Relaxed crystal structures

K2AuHg (P21/m), relaxed in r2SCAN:
{"group": "P2_1/m", "cell": {"a": 6.584, "b": 4.775, "c": 9.431, "beta": 108.47}, "sites": [["K", "2e", 0.2015, 0.25, 0.4238], ["K", "2e", 0.7291, 0.25, 0.9317], ["Au", "2e", 0.1601, 0.25, 0.7838], ["Hg", "2e", 0.6435, 0.25, 0.2806]]}

KAu2 (P63/mmc), relaxed in r2SCAN:
{"group": "P6_3/mmc", "cell": {"a": 5.659, "c": 9.852}, "sites": [["K", "4f", "1/3", "2/3", 0.0605], ["Au", "2a", 0, 0, 0], ["Au", "6h", 0.833, 0.666, 0.25]]}

K3Au5In (Imma), relaxed in r2SCAN:
{"group": "Imma", "cell": {"a": 5.58, "b": 19.774, "c": 8.469}, "sites": [["K", "4e", 0, 0.25, 0.379], ["K", "8h", 0, 0.0869, 0.6222], ["Au", "4a", 0, 0, 0], ["Au", "8g", 0.25, 0.0631, 0.25], ["Au", "8h", 0, 0.145, 0.037], ["In", "4e", 0, 0.25, 0.8365]]}

K2Au3 (Immm), relaxed in r2SCAN:
{"group": "Immm", "cell": {"a": 4.894, "b": 5.507, "c": 10.011}, "sites": [["K", "4i", 0, 0, 0.3047], ["Au", "2b", 0, 0.5, 0.5], ["Au", "4g", 0, 0.2541, 0]]}

K4Au8Ga (C2/m), relaxed in r2SCAN:
{"group": "C2/m", "cell": {"a": 21.019, "b": 5.691, "c": 11.018, "beta": 97.21}, "sites": [["K", "4i", 0.0144, 0, 0.3343], ["K", "4i", 0.2159, 0, 0.398], ["K", "4i", 0.2756, 0, 0.0928], ["K", "4i", 0.4533, 0, 0.1575], ["Au", "2a", 0, 0, 0], ["Au", "2d", 0, 0.5, 0.5], ["Au", "4i", 0.1243, 0, 0.9262], ["Au", "4i", 0.2908, 0, 0.7676], ["Au", "4i", 0.4008, 0, 0.6481], ["Au", "8j", 0.1023, 0.2501, 0.1321], ["Au", "8j", 0.1175, 0.2621, 0.5786], ["Ga", "4i", 0.1739, 0, 0.7363]]}

K3Au5Pb (Imma), relaxed in r2SCAN:
{"group": "Imma", "cell": {"a": 5.699, "b": 19.676, "c": 8.508}, "sites": [["K", "4e", 0, 0.25, 0.375], ["K", "8h", 0, 0.0843, 0.621], ["Au", "4a", 0, 0, 0], ["Au", "8g", 0.25, 0.0661, 0.25], ["Au", "8h", 0, 0.1437, 0.0376], ["Pb", "4e", 0, 0.25, 0.8323]]}

KAu3Sn3 (Pmmn), relaxed in r2SCAN:
{"group": "Pmmn", "origin": 2, "cell": {"a": 4.67, "b": 7.756, "c": 9.405}, "sites": [["K", "2a", 0.25, 0.25, 0.2359], ["Au", "2b", 0.25, 0.75, 0.4258], ["Au", "4e", 0.25, 0.0361, 0.9157], ["Sn", "2b", 0.25, 0.75, 0.1112], ["Sn", "4e", 0.25, 0.0464, 0.6213]]}

KAu4Sn2 (I-4c2), relaxed in r2SCAN:
{"group": "I-4c2", "cell": {"a": 8.979, "c": 8.21}, "sites": [["K", "4a", 0, 0, 0.25], ["Au", "16i", 0.1411, 0.3395, 0.1659], ["Sn", "8h", 0.1436, 0.6436, 0]]}

KHgSb (P63/mmc), relaxed in r2SCAN:
{"group": "P6_3/mmc", "cell": {"a": 4.843, "c": 10.226}, "sites": [["K", "2a", 0, 0, 0], ["Hg", "2c", "1/3", "2/3", 0.25], ["Sb", "2d", "1/3", "2/3", 0.75]]}
